Relaxed point defects in Ti2CN (I41/amd)

Each is one defect in a periodic cell, named by the atoms that it adds and removes. Nearby atoms may have rearranged, and its site needn't be the most stable one. Unless it was free, the lattice is the bulk crystal's, which may come from another functional.

Cu in place of one Ti atom (C20CuN20Ti39), relaxed in r2SCAN:
80
Lattice="-8.5419 4.271 0 -4.271 -8.5419 0 4.271 0 8.585" pbc="T T T"
Cu -4.264 -7.474 0.773
Ti -6.383 -5.386 1.102
Ti -2.15 -5.384 1.099
C -8.542 -5.338 1.078
C -4.267 -5.326 1.085
N -10.564 -3.205 1.089
Ti -8.505 -3.21 1.056
N -6.39 -3.206 1.074
Ti -4.262 -3.192 1.058
N -2.136 -3.203 1.074
C -8.538 -1.067 1.072
Ti -6.407 -1.066 1.099
C -4.275 -1.069 1.078
C -0.005 -1.081 1.088
Ti -2.122 -1.022 1.103
Ti -8.551 1.058 1.058
N -6.425 1.07 1.077
Ti -4.306 1.075 1.068
N -2.249 1.07 1.094
Ti -6.43 3.249 1.103
Ti -2.172 -7.476 3.224
Ti -4.269 -5.37 3.182
Ti -8.541 -5.341 3.189
C -6.398 -5.347 3.219
C -2.139 -5.347 3.217
N -8.531 -3.206 3.217
Ti -6.383 -3.209 3.229
N -4.266 -3.205 3.221
Ti -2.136 -3.203 3.226
N -0.004 -3.202 3.222
Ti -8.543 -1.078 3.189
C -6.406 -1.068 3.223
Ti -4.269 -1.054 3.201
C -2.132 -1.06 3.221
Ti -0.004 -1.038 3.184
Ti -6.425 1.076 3.239
N -4.282 1.072 3.227
Ti -2.108 1.068 3.234
C -6.415 3.212 3.22
N -4.272 -7.474 3.33
Ti -6.405 -5.34 5.342
Ti -2.134 -5.345 5.339
Ti -6.41 -1.068 5.342
Ti -2.13 -1.065 5.343
Ti -6.409 3.208 5.344
C -2.139 -7.474 5.37
N -4.269 -5.338 5.376
Ti -8.543 -3.205 5.359
C -6.398 -3.205 5.361
Ti -4.264 -3.208 5.386
C -2.133 -3.205 5.368
Ti 0 -3.202 5.386
N -8.54 -1.065 5.357
N -4.271 -1.066 5.368
N -0.002 -1.07 5.38
C -6.41 1.069 5.372
Ti -4.275 1.07 5.385
C -2.141 1.07 5.379
Ti -0.003 1.072 5.415
N -4.273 3.199 5.36
C -8.54 -3.204 7.402
Ti -2.129 -7.475 7.508
N -6.415 -5.327 7.524
Ti -4.271 -5.34 7.548
N -2.125 -5.349 7.524
Ti -6.408 -3.204 7.499
C -4.262 -3.206 7.506
Ti -2.121 -3.211 7.494
C 0.004 -3.208 7.512
N -6.41 -1.079 7.518
Ti -4.267 -1.078 7.536
N -2.136 -1.069 7.515
Ti -0.005 -1.055 7.543
N 2.14 -1.058 7.524
Ti -6.407 1.069 7.506
C -4.276 1.072 7.513
Ti -2.152 1.075 7.501
C -0.008 1.07 7.527
Ti 0.001 -5.358 7.562
Ti -4.272 3.222 7.562

Cu in place of one C atom (C19CuN20Ti40), relaxed in r2SCAN:
80
Lattice="-8.5419 4.271 0 -4.271 -8.5419 0 4.271 0 8.585" pbc="T T T"
Ti -8.539 -3.202 1.048
Ti -4.279 1.057 1.048
Ti -4.27 -7.642 1.069
C -8.566 -5.335 1.079
Ti -6.573 -5.336 1.082
Cu -4.268 -5.337 1.074
N -10.671 -3.209 1.075
N -6.408 -3.195 1.074
N -2.126 -3.198 1.074
Ti -4.265 -3.032 1.066
Ti -10.505 -1.066 1.085
C -8.512 -1.068 1.075
Ti -6.416 -1.057 1.102
Ti -2.132 -1.066 1.101
C -4.266 -1.039 1.072
Ti -8.527 1.083 1.051
N -6.403 1.069 1.073
N -2.139 1.066 1.072
C -8.54 3.178 1.071
Ti -6.391 3.195 1.099
N -4.267 -7.48 3.229
Ti -2.145 -7.461 3.235
Ti -8.543 -5.332 3.231
C -6.406 -5.34 3.216
C -2.133 -5.336 3.211
N -8.539 -3.204 3.224
Ti -6.394 -3.213 3.236
N -4.27 -3.194 3.229
Ti -2.141 -3.212 3.235
Ti -8.536 -1.07 3.24
C -6.4 -1.062 3.218
Ti -4.265 -1.055 3.23
C -2.133 -1.065 3.223
Ti 0.003 -1.081 3.229
N -8.531 1.07 3.225
Ti -6.401 1.069 3.248
N -4.275 1.07 3.226
Ti -2.123 1.082 3.233
C -6.405 3.201 3.223
Ti -4.268 -5.334 3.417
N -8.536 -1.068 5.333
Ti -6.385 -1.067 5.343
Ti -2.14 -1.065 5.345
Ti -6.394 3.203 5.344
C -2.133 -7.478 5.368
Ti -6.425 -5.335 5.358
N -4.271 -5.336 5.399
Ti -2.129 -5.337 5.356
Ti -8.542 -3.229 5.376
C -6.404 -3.201 5.367
Ti -4.264 -3.176 5.39
C -2.132 -3.196 5.368
Ti 0.005 -3.167 5.374
N -4.264 -1.063 5.366
N 0.003 -1.065 5.368
Ti 0 1.036 5.389
C -6.4 1.073 5.367
Ti -4.268 1.071 5.388
C -2.136 1.067 5.368
N -4.273 3.202 5.366
Ti 0.004 -5.339 7.319
Ti -2.122 -7.466 7.498
N -6.406 -5.346 7.509
Ti -4.282 -5.334 7.496
N -2.136 -5.339 7.508
C -8.537 -3.204 7.517
Ti -6.415 -3.19 7.497
C -4.268 -3.198 7.514
Ti -2.119 -3.211 7.498
C 0.004 -3.198 7.516
N -6.395 -1.062 7.505
Ti -4.254 -1.069 7.502
N -2.131 -1.058 7.508
Ti 0.004 -1.062 7.503
N 2.138 -1.067 7.508
Ti -6.414 1.061 7.499
C -4.264 1.067 7.511
Ti -2.133 1.07 7.485
C -0.001 1.068 7.514
Ti -4.27 3.204 7.504

Cu in place of one N atom (C20CuN19Ti40), relaxed in r2SCAN:
80
Lattice="-8.5419 4.271 0 -4.271 -8.5419 0 4.271 0 8.585" pbc="T T T"
Ti -4.264 -7.473 0.894
Ti -8.525 -3.206 1.027
Ti -4.265 -3.197 1.028
Ti -8.543 1.069 1.03
Ti -4.281 1.073 1.042
C -8.539 -5.335 1.073
Ti -6.388 -5.348 1.107
C -4.268 -5.328 1.068
Ti -2.144 -5.346 1.105
N -10.661 -3.197 1.054
N -6.401 -3.193 1.066
N -2.133 -3.203 1.065
C -8.536 -1.068 1.069
Ti -6.404 -1.066 1.096
C -4.272 -1.066 1.075
Ti -2.122 -1.056 1.108
N -6.408 1.061 1.069
N -2.142 1.067 1.058
C -8.537 3.197 1.069
Ti -6.416 3.216 1.107
Cu -4.269 -7.472 3.221
Ti -8.539 -5.337 3.2
C -6.401 -5.337 3.221
C -2.131 -5.337 3.218
Ti -4.266 -5.129 3.217
Ti -10.468 -3.201 3.224
N -8.5 -3.201 3.223
Ti -6.431 -3.195 3.242
N -4.266 -3.164 3.215
Ti -2.132 -3.201 3.242
Ti 0.002 -1.273 3.218
C -6.403 -1.066 3.22
Ti -4.275 -1.095 3.2
C -2.133 -1.066 3.22
Ti -8.532 -1.037 3.201
N -8.54 1.031 3.215
Ti -6.376 1.062 3.24
N -4.306 1.069 3.229
Ti -2.339 1.069 3.226
C -6.406 3.204 3.221
Ti -2.141 -5.351 5.333
Ti -6.392 -5.349 5.334
Ti -6.4 -1.068 5.345
Ti -2.123 -1.053 5.337
Ti 2.124 -1.053 5.334
C -2.126 -7.47 5.367
N -4.271 -5.325 5.385
Ti -8.534 -3.206 5.4
C -6.399 -3.198 5.367
Ti -4.265 -3.193 5.413
C -2.132 -3.2 5.375
Ti 0.001 -3.214 5.411
N -8.531 -1.066 5.371
N -4.275 -1.065 5.373
N 0.005 -1.077 5.385
C -6.406 1.066 5.373
Ti -4.273 1.075 5.412
C -2.142 1.066 5.375
N -4.267 3.203 5.372
Ti 0.002 1.071 5.549
Ti -2.129 -7.472 7.501
N -6.403 -5.336 7.513
Ti -4.262 -5.322 7.539
N -2.133 -5.331 7.514
Ti 0.006 -5.315 7.517
C -8.535 -3.203 7.483
Ti -6.391 -3.208 7.483
C -4.262 -3.198 7.512
Ti -2.136 -3.202 7.493
C 0.003 -3.202 7.512
N -6.4 -1.063 7.509
Ti -4.269 -1.064 7.535
N -2.135 -1.069 7.519
Ti -0.001 -1.086 7.542
N 2.138 -1.072 7.514
Ti -6.399 1.071 7.486
C -4.273 1.066 7.512
Ti -2.149 1.075 7.508
C 0 1.071 7.543
Ti -4.274 3.187 7.521
